Relaxed point defects in TeBa (P63/mmc)

Each is one defect in a periodic cell, named by the atoms that it adds and removes. Nearby atoms may have rearranged, and its site needn't be the most stable one. Unless it was free, the lattice is the bulk crystal's, which may come from another functional.

One Te vacancy (Ba24Te23, charge +2), relaxed in r2SCAN+rVV10:
47
Lattice="-4.9034 8.4929 0 12.2585 4.2465 0 -4.9034 0 -16.6891" pbc="T T T"
Te -2.524 4.209 -16.658
Te -4.849 0.031 -16.605
Ba 0 2.806 -14.644
Ba -4.941 2.859 -14.556
Ba -7.297 7.055 -14.604
Ba -2.46 7.093 -14.635
Ba 2.46 7.077 -14.649
Ba -0.025 11.311 -14.609
Te 0.013 5.668 -12.566
Te -2.475 1.401 -12.525
Te 4.881 5.648 -12.498
Te -4.885 5.67 -12.476
Te -2.454 9.906 -12.522
Te 2.453 9.909 -12.531
Ba -0.032 2.857 -10.482
Ba 4.911 2.81 -10.404
Ba -2.386 7.062 -10.436
Ba 2.446 7.092 -10.417
Ba 7.347 7.064 -10.384
Ba 4.875 11.311 -10.418
Te 2.383 4.211 -8.387
Te -4.844 8.523 -8.429
Te -2.477 4.228 -8.294
Te 7.357 4.269 -8.276
Te 0.008 8.488 -8.325
Te 4.931 8.483 -8.289
Ba -2.295 1.334 -6.426
Ba 4.732 5.573 -6.431
Ba -4.894 5.826 -6.431
Ba -0.016 5.668 -6.3
Ba -2.415 9.906 -6.298
Ba 2.457 9.898 -6.299
Te -0.072 2.813 -4.18
Te 4.935 2.904 -4.177
Te -2.508 7.022 -4.178
Te 2.527 7.059 -4.174
Te 4.938 11.331 -4.171
Ba 2.48 1.414 -2.059
Ba -0.02 5.664 -2.055
Ba 2.455 9.9 -2.052
Ba 4.734 5.571 -1.921
Ba 9.968 5.584 -1.923
Ba 7.367 10.073 -1.917
Te 7.36 4.274 -0.073
Te 4.93 8.484 -0.062
Te 9.786 8.474 -0.059
Te 0.003 8.486 -0.033

One Te vacancy (Ba24Te23, charge +1, atomic moments summing to 0.2 μB), relaxed in r2SCAN+rVV10:
47
Lattice="-4.9034 8.4929 0 12.2585 4.2465 0 -4.9034 0 -16.6891" pbc="T T T"
Te -9.8 8.493 -16.677
Ba -4.913 2.838 -14.607
Ba -0.001 2.82 -14.641
Ba -7.332 7.069 -14.624
Ba -2.455 7.082 -14.638
Ba 2.455 7.074 -14.64
Ba -0.011 11.316 -14.622
Te -2.458 1.409 -12.521
Te -4.897 5.663 -12.504
Te 0.003 5.662 -12.537
Te 4.895 5.655 -12.512
Te -2.456 9.906 -12.521
Te 2.453 9.908 -12.525
Ba -0.006 2.84 -10.43
Ba 4.906 2.821 -10.405
Ba -2.426 7.073 -10.417
Ba 2.45 7.081 -10.412
Ba 7.352 7.07 -10.397
Ba 4.891 11.317 -10.412
Te 2.439 4.242 -8.355
Te -4.895 8.494 -8.361
Te -2.457 4.24 -8.327
Te 7.356 4.253 -8.318
Te 0.003 8.491 -8.339
Te 4.914 8.49 -8.326
Ba -2.4 1.39 -6.338
Ba 4.848 5.63 -6.338
Ba -4.897 5.71 -6.338
Ba -0.002 5.664 -6.298
Ba -2.437 9.909 -6.298
Ba 2.454 9.9 -6.297
Te -0.035 2.823 -4.178
Te 4.912 2.863 -4.175
Te -2.474 7.052 -4.177
Te 2.489 7.066 -4.173
Te 4.916 11.325 -4.175
Ba 2.462 1.414 -2.057
Ba -0.005 5.662 -2.055
Ba 2.453 9.902 -2.053
Ba 4.848 5.629 -2.01
Ba 9.86 5.636 -2.012
Ba 7.362 9.955 -2.013
Te 2.434 4.238 0.001
Te 7.359 4.253 -0.03
Te -0.002 8.491 -0.016
Te 4.914 8.489 -0.027
Te 9.801 8.485 -0.025

One Ba vacancy (Ba23Te24, charge -2), relaxed in r2SCAN+rVV10:
47
Lattice="-4.9034 8.4929 0 12.2585 4.2465 0 -4.9034 0 -16.6891" pbc="T T T"
Te 2.452 4.244 -16.686
Te -0.016 8.497 -16.667
Ba -0.084 2.839 -14.638
Ba -2.492 7.001 -14.643
Ba -7.37 7.072 -14.646
Ba 2.534 7.098 -14.642
Ba 0.056 11.393 -14.641
Te -2.332 1.351 -12.462
Te -0.006 5.676 -12.513
Te -4.909 5.798 -12.462
Te -2.428 9.907 -12.547
Te 2.449 9.907 -12.486
Te 4.75 5.585 -12.438
Ba 7.356 7.076 -10.757
Ba 0.017 2.82 -10.413
Ba 4.885 2.827 -10.392
Ba -2.465 7.094 -10.41
Ba 2.438 7.07 -10.382
Ba 4.928 11.34 -10.384
Te -2.476 4.234 -8.393
Te 7.344 4.293 -8.378
Te 4.939 8.464 -8.373
Te 2.441 4.243 -8.299
Te -4.878 8.511 -8.297
Te -0.014 8.493 -8.306
Ba -2.464 1.431 -6.323
Ba -4.895 5.65 -6.316
Ba -0.028 5.652 -6.284
Ba 4.917 5.669 -6.307
Ba -2.446 9.913 -6.251
Ba 2.476 9.925 -6.328
Te -0.006 2.832 -4.178
Te 4.922 2.829 -4.179
Te -2.442 7.08 -4.179
Te 2.447 7.089 -4.194
Te 7.377 7.067 -4.206
Te 4.885 11.344 -4.208
Ba 2.413 1.432 -1.979
Ba -0.004 5.622 -1.98
Ba 4.919 5.681 -2.049
Ba 9.852 5.689 -1.978
Ba 2.46 9.91 -2.041
Ba 7.345 9.914 -2.048
Te 2.514 4.279 -0.068
Te 0.007 8.502 -0.011
Te 9.756 8.525 -0.049
Te 7.359 12.693 -0.048

One Ba vacancy (Ba23Te24, charge -1, atomic moments summing to 0.5 μB), relaxed in r2SCAN+rVV10:
47
Lattice="-4.9034 8.4929 0 12.2585 4.2465 0 -4.9034 0 -16.6891" pbc="T T T"
Te -0.01 8.5 -16.671
Ba -0.054 2.853 -14.669
Ba -7.385 7.048 -14.687
Ba -2.476 7.021 -14.669
Ba 2.524 7.099 -14.656
Ba 0.051 11.386 -14.651
Te -2.299 1.309 -12.464
Te -0.014 5.67 -12.511
Te -4.919 5.825 -12.465
Te -2.448 9.914 -12.548
Te 2.446 9.907 -12.489
Te 4.753 5.585 -12.437
Ba 7.346 7.077 -10.692
Ba 0.035 2.84 -10.383
Ba 4.88 2.819 -10.38
Ba -2.451 7.109 -10.391
Ba 2.429 7.076 -10.37
Ba 4.894 11.314 -10.341
Te -2.483 4.232 -8.407
Te 7.341 4.301 -8.39
Te 4.956 8.448 -8.382
Te 2.444 4.247 -8.3
Te -4.886 8.51 -8.313
Te -0.014 8.493 -8.304
Ba -2.459 1.433 -6.318
Ba -4.89 5.654 -6.312
Ba -0.03 5.65 -6.281
Ba 4.915 5.666 -6.296
Ba 2.476 9.92 -6.322
Ba -2.449 9.912 -6.25
Te -0.006 2.832 -4.178
Te 4.92 2.826 -4.177
Te -2.441 7.083 -4.175
Te 2.442 7.083 -4.189
Te 7.379 7.068 -4.203
Te 4.887 11.347 -4.209
Ba 7.338 9.917 -2.059
Ba 2.422 1.439 -1.986
Ba 0 5.627 -1.988
Ba 4.92 5.679 -2.05
Ba 9.847 5.684 -1.994
Ba 2.46 9.91 -2.044
Te 2.507 4.281 -0.054
Te 9.754 8.519 -0.061
Te 7.363 4.246 -0.002
Te -4.896 8.458 -0.04
Te 0.005 8.501 -0.007

One interstitial Te atom (Ba24Te25, charge -2), relaxed in r2SCAN+rVV10:
49
Lattice="-4.9034 8.4929 0 12.2585 4.2465 0 -4.9034 0 -16.6891" pbc="T T T"
Te -2.446 4.284 -16.68
Te 2.455 4.274 -16.685
Ba -5.029 2.812 -14.764
Ba 0.154 11.437 -14.692
Ba 2.42 7.122 -14.627
Ba -0.007 2.78 -14.546
Ba -2.534 7.148 -14.532
Ba -7.255 7.161 -14.542
Te -3.021 1.531 -12.522
Te -4.95 5.194 -12.522
Te -0.019 5.673 -12.518
Te 4.793 5.704 -12.519
Te -4.877 8.571 -12.519
Te 2.531 9.926 -12.517
Te -1.893 10.163 -12.519
Ba -0.006 2.777 -10.489
Ba -2.532 7.152 -10.505
Ba 5.004 11.41 -10.494
Ba 2.418 7.121 -10.411
Ba 5.056 2.945 -10.342
Ba 7.232 7.059 -10.279
Te -2.444 4.288 -8.361
Te 2.454 4.274 -8.353
Te -0.023 8.534 -8.339
Te 4.827 8.561 -8.298
Te 7.437 4.257 -8.235
Te -4.886 8.533 -8.236
Ba -2.428 1.481 -6.292
Ba -4.9 5.682 -6.319
Ba -0.006 5.699 -6.335
Ba 4.903 5.699 -6.302
Ba 2.429 9.933 -6.28
Ba -2.437 9.952 -6.302
Te 0.008 2.878 -4.174
Te 4.911 2.885 -4.167
Te -2.447 7.106 -4.187
Te 2.452 7.101 -4.166
Te 7.346 7.1 -4.169
Te 4.901 11.363 -4.182
Ba 2.476 1.475 -2.06
Ba 7.334 9.936 -2.075
Ba -0.001 5.686 -2.039
Ba 4.892 5.697 -2.005
Ba 9.809 5.697 -2.041
Ba 2.467 9.952 -2.042
Te -4.819 8.498 -0.114
Te 0.014 8.533 -0.11
Te 9.73 8.563 -0.056
Te 4.882 8.535 -0.008

One interstitial Ba atom (Ba25Te24, charge +1, atomic moments summing to 0.3 μB), loosely relaxed in r2SCAN+rVV10:
49
Lattice="-4.9034 8.4929 0 12.2585 4.2465 0 -4.9034 0 -16.6891" pbc="T T T"
Te 7.318 4.229 -16.618
Ba -4.866 3.107 -14.797
Ba -7.077 6.981 -14.785
Ba -0.306 11.163 -14.78
Ba -0.009 2.87 -14.681
Ba -2.397 7.075 -14.657
Ba 2.399 7.058 -14.723
Ba 7.314 4.23 -13.253
Te -4.84 5.681 -12.513
Te 0.006 5.657 -12.525
Te -2.523 9.878 -12.52
Te -2.283 1.505 -12.415
Te 4.687 5.785 -12.447
Te 2.47 9.671 -12.438
Ba 4.799 2.765 -10.358
Ba -2.416 7.08 -10.375
Ba 0.062 2.885 -10.319
Ba 2.36 7.026 -10.26
Ba 7.365 7.185 -10.335
Ba 5.019 11.271 -10.328
Te 7.357 4.242 -8.499
Te 2.46 4.229 -8.263
Te -2.444 4.266 -8.33
Te -4.867 8.5 -8.338
Te -0.041 8.489 -8.291
Te 4.902 8.487 -8.322
Ba -2.453 1.415 -6.323
Ba 4.946 5.649 -6.312
Ba -4.89 5.672 -6.27
Ba -0.014 5.657 -6.259
Ba 2.444 9.938 -6.331
Ba -2.463 9.899 -6.248
Te -0.003 2.809 -4.158
Te 4.897 2.825 -4.187
Te 2.468 7.093 -4.239
Te 7.382 7.081 -4.194
Te 4.907 11.341 -4.22
Te -2.463 7.09 -4.138
Ba 4.908 5.675 -2.153
Ba 2.468 9.917 -2.151
Ba 9.807 5.647 -2.086
Ba 0.028 5.682 -2.129
Ba 7.335 9.917 -2.082
Ba 2.452 1.415 -2.04
Te -2.468 4.245 -0.086
Te 2.492 4.295 -0.065
Te 7.3 4.253 -0.084
Te 4.881 8.456 -0.084
Te 0.082 8.518 -0.049

Te in place of one Ba atom (Ba23Te25, charge +2), relaxed in r2SCAN+rVV10:
48
Lattice="-4.9034 8.4929 0 12.2585 4.2465 0 -4.9034 0 -16.6891" pbc="T T T"
Te -4.921 0.258 -16.498
Te -2.726 4.078 -16.452
Te -7.061 4.078 -16.416
Ba 0.002 2.825 -14.663
Ba -7.381 7.09 -14.679
Ba -2.431 7.083 -14.677
Ba 2.422 7.084 -14.662
Ba -0.042 11.327 -14.666
Te -4.926 2.852 -14.527
Te -4.914 5.373 -12.764
Te -2.672 1.526 -12.709
Te 5.127 5.81 -12.74
Te 2.427 9.927 -12.56
Te 0.027 5.662 -12.539
Te -2.505 9.885 -12.529
Ba 4.896 2.823 -10.42
Ba -0.019 2.863 -10.414
Ba -2.431 7.056 -10.417
Ba 2.452 7.111 -10.42
Ba 4.83 11.315 -10.429
Ba 7.35 7.073 -10.336
Te 7.34 4.229 -8.367
Te -2.459 4.258 -8.355
Te 2.452 4.264 -8.399
Te -4.939 8.482 -8.444
Te -0.007 8.495 -8.384
Te 4.887 8.524 -8.373
Ba -2.461 1.422 -6.3
Ba -4.913 5.687 -6.312
Ba -0.002 5.663 -6.29
Ba 4.889 5.677 -6.299
Ba -2.479 9.912 -6.315
Ba 2.432 9.91 -6.276
Te -0.013 2.825 -4.177
Te 4.874 2.852 -4.173
Te 2.443 7.071 -4.158
Te -2.472 7.072 -4.14
Te 7.333 7.129 -4.115
Te 4.919 11.335 -4.138
Ba 2.444 1.42 -2.064
Ba -0.002 5.656 -2.061
Ba 4.871 5.661 -2.055
Ba 9.786 5.68 -2.056
Ba 2.415 9.917 -2.065
Ba 7.339 9.975 -2.044
Te 7.315 4.26 -0.016
Te -0.011 8.479 -0.004
Te 4.926 8.515 -0.031

Te in place of one Ba atom (Ba23Te25, charge -2), relaxed in r2SCAN+rVV10:
48
Lattice="-4.9034 8.4929 0 12.2585 4.2465 0 -4.9034 0 -16.6891" pbc="T T T"
Ba -7.554 7.081 -14.856
Ba -0.12 2.861 -14.697
Ba -2.442 6.954 -14.726
Ba 2.6 7.079 -14.679
Ba 0.014 11.364 -14.671
Te -3.502 4.122 -12.874
Te 0.207 5.714 -12.58
Te -5.124 6.573 -12.563
Te -2.431 9.884 -12.599
Te -2.224 1.172 -12.5
Te 2.438 9.894 -12.518
Te 4.79 5.543 -12.427
Ba -0.011 2.822 -10.47
Ba -2.445 6.915 -10.51
Ba 7.217 6.886 -10.453
Ba 4.803 2.735 -10.43
Ba 2.444 7.042 -10.4
Ba 4.745 11.284 -10.279
Te -4.902 8.448 -8.382
Te -0.058 8.409 -8.352
Te -2.501 4.155 -8.348
Te 2.408 4.203 -8.333
Te 7.251 4.17 -8.296
Te 4.889 8.439 -8.336
Ba -2.466 1.351 -6.338
Ba -4.914 5.634 -6.342
Ba -0.058 5.595 -6.311
Ba 4.839 5.614 -6.293
Ba 2.389 9.823 -6.302
Ba -2.489 9.852 -6.321
Te 7.341 7.038 -4.28
Te -0.029 2.781 -4.227
Te 4.883 2.778 -4.212
Te -2.466 7.042 -4.226
Te 2.413 7.035 -4.202
Te 4.836 11.279 -4.246
Ba 4.933 5.661 -2.094
Ba 9.785 5.675 -2.069
Ba 7.313 9.885 -2.118
Ba 2.395 1.396 -2.044
Ba -0.019 5.597 -2.029
Ba 2.436 9.873 -2.047
Te 2.524 4.255 -0.215
Te 7.253 12.704 -0.161
Te -0.019 8.477 -0.06
Te 9.746 8.504 -0.133
Te 7.343 4.223 -0.04
Te 4.913 8.475 -0.025

Te in place of one Ba atom (Ba23Te25, charge -4), loosely relaxed in r2SCAN+rVV10:
48
Lattice="-4.9034 8.4929 0 12.2585 4.2465 0 -4.9034 0 -16.6891" pbc="T T T"
Te 0.053 8.538 -16.647
Te 6.171 6.375 -14.778
Ba -2.423 7.048 -14.656
Ba -7.339 7.159 -14.654
Ba 0.008 2.905 -14.618
Ba 2.812 7.143 -14.618
Ba 0.204 11.608 -14.62
Te -0.053 5.735 -12.501
Te -4.896 5.887 -12.475
Te -2.396 9.835 -12.529
Te -2.197 1.388 -12.438
Te 2.494 9.956 -12.43
Te 4.01 5.169 -12.035
Ba 6.998 6.871 -11.572
Ba 0.099 2.895 -10.403
Ba -2.497 7.045 -10.384
Ba 4.949 11.385 -10.37
Ba 2.273 7.155 -10.232
Ba -0.039 11.155 -10.24
Te -2.409 4.234 -8.357
Te 7.347 4.315 -8.415
Te 4.931 8.477 -8.424
Te -4.868 8.549 -8.287
Te 2.433 4.239 -8.164
Te -0.113 8.45 -8.151
Ba -4.879 5.632 -6.384
Ba -2.45 1.452 -6.294
Ba 4.952 5.702 -6.34
Ba 2.494 9.955 -6.341
Ba -0.024 5.624 -6.217
Ba -2.483 9.937 -6.183
Te 7.414 7.024 -4.257
Te 4.868 11.405 -4.261
Te 4.962 2.864 -4.182
Te -2.439 7.089 -4.235
Te 2.501 7.136 -4.187
Te -0.002 2.846 -4.09
Ba 7.244 9.843 -2.262
Ba 2.505 1.446 -1.99
Ba 0.049 5.71 -1.979
Ba 4.994 5.729 -2.031
Ba 2.549 9.976 -2.022
Ba 10.067 5.832 -1.592
Te -2.598 4.653 -0.28
Te -4.65 8.177 -0.331
Te 2.574 4.311 -0.084
Te 7.373 4.269 -0.01
Te 0.096 8.577 -0.001

Te in place of one Ba atom (Ba23Te25, charge +1, atomic moments summing to 0.6 μB), relaxed in r2SCAN+rVV10:
48
Lattice="-4.9034 8.4929 0 12.2585 4.2465 0 -4.9034 0 -16.6891" pbc="T T T"
Te -7.078 4.049 -16.445
Te -2.73 4.065 -16.45
Ba 0.006 2.836 -14.67
Ba -7.372 7.055 -14.682
Ba 2.425 7.082 -14.671
Ba 0.01 11.314 -14.712
Ba -2.488 7.062 -14.623
Te -4.917 2.779 -14.497
Te -2.696 1.551 -12.737
Te 5.125 5.802 -12.743
Te 0.018 5.671 -12.525
Te -4.941 5.834 -12.459
Te 2.432 9.924 -12.544
Te -2.466 9.955 -12.536
Ba -0.014 2.869 -10.414
Ba 4.913 2.858 -10.43
Ba -2.432 7.129 -10.38
Ba 2.446 7.122 -10.414
Ba 7.339 7.219 -10.43
Ba 4.82 11.377 -10.391
Te -2.448 4.27 -8.362
Te 2.448 4.264 -8.402
Te 7.316 4.325 -8.375
Te -4.935 8.515 -8.381
Te 0.023 8.536 -8.361
Te 4.868 8.538 -8.364
Ba -2.463 1.429 -6.297
Ba -4.911 5.662 -6.31
Ba 0.002 5.671 -6.298
Ba 4.869 5.684 -6.303
Ba -2.473 9.917 -6.299
Ba 2.438 9.953 -6.282
Te -0.009 2.834 -4.18
Te 4.867 2.834 -4.17
Te -2.461 7.045 -4.175
Te 2.434 7.076 -4.163
Te 4.93 11.299 -4.169
Te 7.331 7.025 -4.149
Ba 7.361 9.829 -2.072
Ba 2.431 9.905 -2.07
Ba 2.413 1.374 -2.048
Ba -0.009 5.641 -2.044
Ba 4.843 5.619 -2.049
Ba 9.841 5.612 -2.047
Te 7.366 12.619 -0.062
Te 7.324 4.252 -0.024
Te 4.877 8.446 -0.02
Te -0.001 8.486 -0.01

Te in place of one Ba atom (Ba23Te25, charge -1, atomic moments summing to 0.6 μB), loosely relaxed in r2SCAN+rVV10:
48
Lattice="-4.9034 8.4929 0 12.2585 4.2465 0 -4.9034 0 -16.6891" pbc="T T T"
Ba -7.542 7.054 -14.875
Ba -0.083 2.813 -14.76
Ba -2.453 7.035 -14.814
Ba 2.564 7.078 -14.706
Ba 0.018 11.372 -14.683
Te -3.24 4.128 -12.83
Te 0.02 5.645 -12.562
Te -5.051 6.444 -12.569
Te -2.452 9.875 -12.596
Te -2.207 1.151 -12.522
Te 2.434 9.877 -12.524
Te 4.762 5.578 -12.443
Ba 0.003 2.783 -10.417
Ba 4.811 2.756 -10.433
Ba 7.225 6.903 -10.443
Ba -2.451 7.037 -10.392
Ba 2.419 7.044 -10.387
Ba 4.749 11.262 -10.277
Te -2.515 4.172 -8.378
Te -4.931 8.447 -8.356
Te 4.881 8.424 -8.35
Te 2.408 4.207 -8.338
Te 7.256 4.187 -8.32
Te -0.041 8.444 -8.338
Ba -2.484 1.367 -6.327
Ba -4.923 5.626 -6.324
Ba -0.06 5.602 -6.304
Ba 4.838 5.609 -6.282
Ba 2.399 9.84 -6.288
Ba -2.491 9.862 -6.297
Te 7.334 7.038 -4.269
Te -0.04 2.781 -4.233
Te 4.879 2.779 -4.207
Te -2.47 7.043 -4.229
Te 2.409 7.035 -4.204
Te 4.842 11.29 -4.246
Ba 2.377 1.402 -2.055
Ba 4.924 5.657 -2.103
Ba 9.789 5.668 -2.068
Ba 2.437 9.878 -2.073
Ba 7.32 9.892 -2.124
Ba -0.031 5.581 -2.046
Te 2.514 4.261 -0.195
Te -0.037 8.468 -0.09
Te 9.738 8.487 -0.118
Te 7.264 12.701 -0.144
Te 7.342 4.223 -0.041
Te 4.917 8.488 -0.038

Te in place of one Ba atom (Ba23Te25, charge -3, atomic moments summing to 0.5 μB), relaxed in r2SCAN+rVV10:
48
Lattice="-4.9034 8.4929 0 12.2585 4.2465 0 -4.9034 0 -16.6891" pbc="T T T"
Te 0.056 8.533 -16.662
Ba -2.434 7.045 -14.66
Ba -7.354 7.134 -14.684
Ba -0.023 2.888 -14.637
Ba 2.743 7.13 -14.632
Ba 0.158 11.53 -14.629
Te 6.101 6.289 -14.34
Te -2.225 1.374 -12.457
Te -0.012 5.73 -12.517
Te -4.893 5.868 -12.485
Te -2.391 9.882 -12.549
Te 2.489 9.944 -12.463
Te 4.229 5.299 -12.064
Ba 7.191 6.982 -11.101
Ba 0.075 2.875 -10.426
Ba -2.487 7.076 -10.418
Ba 4.957 11.376 -10.397
Ba 2.294 7.17 -10.261
Ba -0.026 11.165 -10.274
Te -2.47 4.222 -8.434
Te 7.35 4.309 -8.423
Te 4.944 8.485 -8.417
Te -4.86 8.546 -8.304
Te 2.442 4.253 -8.236
Te -0.09 8.462 -8.182
Ba -4.87 5.656 -6.367
Ba -2.457 1.456 -6.344
Ba -0.038 5.62 -6.266
Ba 4.946 5.698 -6.341
Ba 2.5 9.955 -6.337
Ba -2.471 9.949 -6.214
Te 4.963 2.865 -4.194
Te -2.427 7.099 -4.227
Te 2.488 7.125 -4.211
Te 7.411 7.055 -4.242
Te 4.887 11.397 -4.247
Te -0.007 2.847 -4.144
Ba 7.309 9.894 -2.179
Ba 2.489 1.458 -2.011
Ba 0.043 5.692 -2.007
Ba 4.969 5.72 -2.043
Ba 2.525 9.951 -2.03
Ba 9.922 5.75 -1.867
Te -4.75 8.334 -0.276
Te -2.522 4.491 -0.241
Te 2.552 4.308 -0.086
Te 7.375 4.266 -0.009
Te 0.067 8.553 -0.015

Ba in place of one Te atom (Ba25Te23, charge +2, atomic moments summing to 0.5 μB), relaxed in r2SCAN+rVV10:
48
Lattice="-4.9034 8.4929 0 12.2585 4.2465 0 -4.9034 0 -16.6891" pbc="T T T"
Te -7.342 4.286 -16.671
Te -2.614 4.214 -16.635
Te -9.659 8.445 -16.595
Ba -0.003 2.875 -14.697
Ba 2.445 7.135 -14.668
Ba -0.013 11.385 -14.651
Ba -7.281 7.075 -14.556
Ba -2.487 7.102 -14.606
Ba -4.931 2.842 -14.535
Te 0.023 5.671 -12.606
Te -2.435 9.969 -12.575
Te -2.46 1.444 -12.524
Te 4.87 5.685 -12.514
Te 2.422 9.969 -12.529
Te -4.903 5.682 -12.446
Ba -0.006 2.836 -10.506
Ba -2.371 7.102 -10.48
Ba 2.425 7.116 -10.466
Ba 4.909 2.892 -10.389
Ba 7.34 7.099 -10.373
Ba 4.863 11.389 -10.387
Te 2.325 4.231 -8.422
Te -2.443 4.292 -8.399
Te -4.785 8.448 -8.437
Te 0.031 8.542 -8.368
Te 4.876 8.565 -8.369
Te 7.36 4.415 -8.071
Ba -2.073 1.488 -6.503
Ba 4.55 5.744 -6.458
Ba -4.874 5.664 -6.37
Ba -0.066 5.721 -6.336
Ba -2.407 9.917 -6.343
Ba 2.449 9.925 -6.332
Te 0.122 2.911 -4.204
Te 4.891 2.957 -4.187
Te -2.537 7.1 -4.192
Te 2.305 7.178 -4.201
Te 4.969 11.412 -4.2
Ba 7.397 5.108 -3.797
Ba -0.081 5.716 -2.063
Ba 2.499 1.419 -2.045
Ba 2.433 9.869 -2.026
Ba 7.386 9.937 -2.004
Ba 4.428 5.746 -1.906
Ba 10.294 5.731 -1.863
Te 7.35 4.449 -0.324
Te 0.018 8.521 -0.006
Te 4.884 8.554 -0.013

Ba in place of one Te atom (Ba25Te23, charge +4), relaxed in r2SCAN+rVV10:
48
Lattice="-4.9034 8.4929 0 12.2585 4.2465 0 -4.9034 0 -16.6891" pbc="T T T"
Te -2.669 4.185 -16.6
Te -9.632 8.493 -16.492
Ba -0.021 2.851 -14.691
Ba 2.466 7.128 -14.667
Ba -2.504 7.108 -14.589
Ba -0.031 11.382 -14.618
Ba -4.968 2.872 -14.454
Ba -7.246 7.059 -14.51
Te 0.04 5.679 -12.657
Te -2.448 9.969 -12.578
Te -2.487 1.429 -12.513
Te 4.86 5.673 -12.476
Te 2.414 9.968 -12.523
Te -4.895 5.681 -12.39
Ba -0.045 2.872 -10.582
Ba -2.315 7.085 -10.521
Ba 2.413 7.126 -10.49
Ba 4.883 2.867 -10.406
Ba 4.847 11.365 -10.399
Ba 7.343 7.085 -10.349
Te -4.731 8.494 -8.556
Te 2.253 4.201 -8.459
Te -2.455 4.296 -8.357
Te 0.026 8.54 -8.352
Te 4.896 8.535 -8.312
Te 7.371 4.473 -7.867
Ba -1.929 1.471 -6.599
Ba 4.413 5.659 -6.572
Ba -4.867 5.845 -6.508
Ba 2.446 9.849 -6.351
Ba -2.407 9.918 -6.355
Ba -0.08 5.738 -6.326
Te 0.032 2.909 -4.19
Te 4.907 2.977 -4.172
Ba 7.406 5.03 -4.165
Te -2.57 7.072 -4.185
Te 2.476 7.137 -4.171
Te 4.96 11.415 -4.177
Ba -0.082 5.733 -2.053
Ba 2.491 1.416 -2.016
Ba 2.448 9.856 -1.988
Ba 7.39 10.092 -1.854
Ba 4.411 5.664 -1.767
Ba 10.339 5.715 -1.764
Te 7.381 4.493 -0.479
Te -2.45 4.297 -0.012
Te 0.01 8.521 -0.019
Te 4.905 8.548 -0.028

Ba in place of one Te atom (Ba25Te23, charge -2), loosely relaxed in r2SCAN+rVV10:
48
Lattice="-4.9034 8.4929 0 12.2585 4.2465 0 -4.9034 0 -16.6891" pbc="T T T"
Te -2.516 4.268 -16.651
Te -4.881 8.535 -16.667
Te -7.349 4.319 -16.626
Te -9.758 8.468 -16.648
Te -0.025 8.574 -16.645
Ba 0.019 2.885 -14.67
Ba -4.92 2.861 -14.582
Ba -7.316 7.12 -14.587
Ba -2.454 7.117 -14.625
Ba 2.44 7.133 -14.636
Ba -0.017 11.395 -14.63
Te 0.028 5.666 -12.561
Te -2.478 1.466 -12.528
Te -4.893 5.686 -12.478
Te 4.875 5.7 -12.499
Te -2.436 9.973 -12.525
Te 2.44 9.977 -12.502
Ba -0.035 2.812 -10.415
Ba -2.389 7.093 -10.437
Ba 2.419 7.122 -10.382
Ba 4.883 11.394 -10.365
Ba 4.917 2.906 -10.325
Ba 7.334 7.113 -10.301
Te 2.336 4.226 -8.398
Te -2.424 4.325 -8.398
Te -4.782 8.413 -8.412
Te -0.013 8.536 -8.351
Te 4.858 8.601 -8.386
Te 7.384 4.337 -8.204
Ba -2.058 1.508 -6.456
Ba 4.551 5.798 -6.477
Ba -4.879 5.587 -6.279
Ba -0.034 5.708 -6.302
Ba -2.432 9.923 -6.301
Ba 2.42 9.87 -6.321
Ba 7.32 5.026 -4.802
Te -2.509 7.092 -4.154
Te 4.975 11.409 -4.174
Te 0.099 2.918 -4.125
Te 4.83 2.924 -4.109
Te 2.359 7.151 -4.133
Ba 7.369 9.862 -2.051
Ba 2.473 1.425 -2.018
Ba -0.024 5.724 -2.027
Ba 4.756 5.761 -1.971
Ba 2.456 9.939 -2.045
Ba 9.997 5.775 -1.947
Te 7.368 4.348 -0.095

Ba in place of one Te atom (Ba25Te23, charge -4), relaxed in r2SCAN+rVV10:
48
Lattice="-4.9034 8.4929 0 12.2585 4.2465 0 -4.9034 0 -16.6891" pbc="T T T"
Ba -0.062 2.794 -14.716
Ba -2.45 7.08 -14.697
Ba 2.523 7.113 -14.709
Ba -0.022 11.316 -14.661
Ba -4.897 2.878 -14.638
Ba -7.286 7.057 -14.631
Te -2.452 1.406 -12.464
Te -4.876 5.66 -12.468
Te 0.005 5.655 -12.537
Te 4.888 5.651 -12.458
Te -2.479 9.909 -12.516
Te 2.448 9.907 -12.469
Ba -0.015 2.83 -10.43
Ba 4.905 2.826 -10.424
Ba -2.435 7.078 -10.414
Ba 2.449 7.077 -10.426
Ba 7.348 7.052 -10.406
Ba 4.893 11.32 -10.405
Te 2.439 4.243 -8.374
Te 7.339 4.235 -8.352
Te -2.443 4.26 -8.37
Te -4.882 8.507 -8.384
Te 0.015 8.496 -8.359
Te 4.902 8.484 -8.366
Ba -2.437 1.421 -6.332
Ba -4.892 5.689 -6.33
Ba 0.009 5.666 -6.305
Ba 4.889 5.664 -6.324
Ba -2.448 9.914 -6.307
Ba 2.471 9.91 -6.304
Te 0.006 2.837 -4.265
Te -2.436 7.087 -4.272
Te 7.326 7.078 -4.267
Te 4.909 11.334 -4.271
Te 4.937 2.835 -4.217
Te 2.452 7.085 -4.191
Ba 2.478 1.421 -2.073
Ba 9.733 5.682 -2.104
Ba 7.349 9.855 -2.096
Ba -0.068 5.629 -2.02
Ba 4.908 5.661 -2.033
Ba 2.522 9.949 -2.013
Te -2.45 4.246 -0.023
Te 2.457 4.297 -0.041
Te 7.286 4.255 0.001
Te 4.899 8.439 0
Ba -4.912 8.489 -0.031
Te 0.073 8.488 -0.041
